Relaxed structures: AlAs/Hg0.0625Zn0.9375Se on Hg0.0625Zn0.9375Se(110)

Each layer is strained to the substrate's lattice, and an alloy is one quasirandom cell.

Bulk AlAs, strained in its (110) plane (AlAs), relaxed in r2SCAN+rVV10:
{"group": "Imm2", "cell": {"a": 4.001, "b": 4.016, "c": 5.679}, "sites": [["Al", "2a", 0, 0, 0.2502], ["As", "2b", 0, 0.5, 0.4998]]}

Bulk Hg0.0625Zn0.9375Se, strained in its (110) plane (Hg0.0625Zn0.9375Se), relaxed in r2SCAN+rVV10:
{"group": "Pmm2", "cell": {"a": 8.028, "b": 8.031, "c": 11.358}, "sites": [["Hg", "1a", 0, 0, 0.9998], ["Se", "2e", 0.2504, 0, 0.6248], ["Se", "2e", 0.2647, 0, 0.1349], ["Se", "2f", 0.2497, 0.5, 0.1251], ["Se", "2f", 0.2517, 0.5, 0.6222], ["Se", "2g", 0, 0.2501, 0.3756], ["Se", "2g", 0, 0.265, 0.865], ["Se", "2h", 0.5, 0.25, 0.8751], ["Se", "2h", 0.5, 0.2514, 0.3774], ["Zn", "1a", 0, 0, 0.5003], ["Zn", "1b", 0, 0.5, 0.0004], ["Zn", "1b", 0, 0.5, 0.4998], ["Zn", "1c", 0.5, 0, 0.5001], ["Zn", "1c", 0.5, 0, 0.9995], ["Zn", "1d", 0.5, 0.5, 0.0002], ["Zn", "1d", 0.5, 0.5, 0.4997], ["Zn", "4i", 0.2512, 0.2534, 0.2529], ["Zn", "4i", 0.2535, 0.252, 0.747]]}

A superlattice of the two layers (32 Al, 32 As, 2 Hg, 32 Se and 30 Zn atoms), relaxed in r2SCAN:
128
Lattice="8.0313 0 0 0 11.358 0 0 0 32.0597" pbc="T T T"
Al 0 0.023 1.046
Al 4.016 0.023 1.027
As 2.008 4.32 0.993
As 6.023 4.32 0.992
Al 0 5.705 1.023
Al 4.016 5.704 1.032
As 2.008 9.998 0.995
As 6.024 9.998 0.995
As 0 1.509 2.989
As 4.016 1.506 2.98
Al 2.008 2.926 2.997
Al 6.023 2.926 2.997
As 0 7.183 2.98
As 4.016 7.183 2.984
Al 2.009 8.601 2.997
Al 6.023 8.601 2.997
Al 0 0.078 4.983
Al 4.016 0.079 4.985
As 2.008 4.343 5
As 6.023 4.343 5
Al 0 5.759 4.986
Al 4.016 5.758 4.985
As 2.008 10.019 5
As 6.024 10.019 5
As 0 1.508 6.974
As 4.016 1.503 6.988
Al 2.009 2.922 6.996
Al 6.022 2.922 6.996
As 0 7.181 6.989
As 4.016 7.181 6.983
Al 2.008 8.597 6.999
Al 6.023 8.597 6.999
Al 0 0.079 8.96
Al 4.016 0.079 8.988
As 2.009 4.343 8.998
As 6.023 4.343 8.998
Al 0 5.761 8.992
Al 4.016 5.762 8.982
As 2.007 10.023 8.997
As 6.025 10.023 8.997
As 0 1.496 10.95
As 4.016 1.495 10.993
Al 2.008 2.913 10.994
Al 6.023 2.913 10.994
As 0 7.186 10.991
As 4.016 7.201 10.967
Al 2.005 8.607 11.003
Al 6.026 8.607 11.003
Al 0 0.066 12.936
Al 4.016 0.084 13.003
As 2.018 4.361 12.981
As 6.013 4.361 12.981
Al 0 5.768 12.997
Al 4.016 5.775 12.952
As 2.011 10.015 13.025
As 6.02 10.015 13.025
As 0 1.628 14.798
As 4.015 1.469 15.02
Al 2.053 2.913 14.951
Al 5.978 2.913 14.951
As 0 7.147 15.012
As 4.015 7.115 14.979
Al 2.022 8.511 14.972
Al 6.009 8.511 14.973
Hg 0 0.106 16.801
Zn 4.015 0.004 16.945
Zn 0 5.695 16.937
Zn 4.015 5.689 16.924
Se 2.006 4.207 17.021
Se 6.024 4.207 17.021
Se 2.101 9.796 17.032
Se 5.93 9.796 17.032
Se 4.015 1.325 19.031
Zn 2.026 2.757 19.041
Zn 6.005 2.757 19.041
Se 0 6.999 19.034
Se 4.015 6.972 19.032
Zn 2.022 8.386 19.042
Zn 6.009 8.386 19.042
Se 0 1.408 19.128
Se 2.018 4.191 21.024
Se 6.013 4.191 21.024
Zn 0 5.587 21.037
Zn 4.015 5.582 21.032
Se 2.009 9.843 21.022
Se 6.021 9.843 21.022
Zn 0 11.255 21.033
Zn 4.015 11.267 21.037
Se 0 1.427 22.935
Se 4.016 1.329 23.044
Zn 2.031 2.777 23.026
Zn 6 2.777 23.026
Se 0 7.005 23.038
Se 4.015 6.971 23.031
Zn 2.025 8.394 23
Zn 6.006 8.394 23
Se 2.007 4.171 25.044
Se 6.025 4.171 25.044
Zn 0 5.592 25.047
Se 2.127 9.734 25.039
Se 5.905 9.734 25.039
Zn 4.016 11.273 25.049
Zn 4.016 5.582 25.054
Hg 0 11.276 25.089
Se 4.016 1.337 27.051
Zn 2.036 2.789 27.067
Zn 5.996 2.789 27.067
Se 0 7.004 27.058
Se 4.016 6.961 27.087
Zn 2.028 8.388 27.067
Zn 6.003 8.388 27.067
Se 0 1.45 27.224
Se 2.009 9.847 29.038
Se 6.024 9.847 29.038
Zn 4.016 11.258 29.046
Se 2.014 4.186 29.075
Se 6.018 4.186 29.075
Zn 0.001 5.583 29.057
Zn 4.016 5.581 29.101
Zn 0.001 11.253 29.102
Se 4.016 1.37 31.042
Se 0 7.061 31.046
Se 0 1.373 31.08
Zn 2.009 2.85 31.142
Zn 6.023 2.85 31.142
Se 4.016 7.072 31.065
Zn 2.006 8.545 31.134
Zn 6.026 8.545 31.134
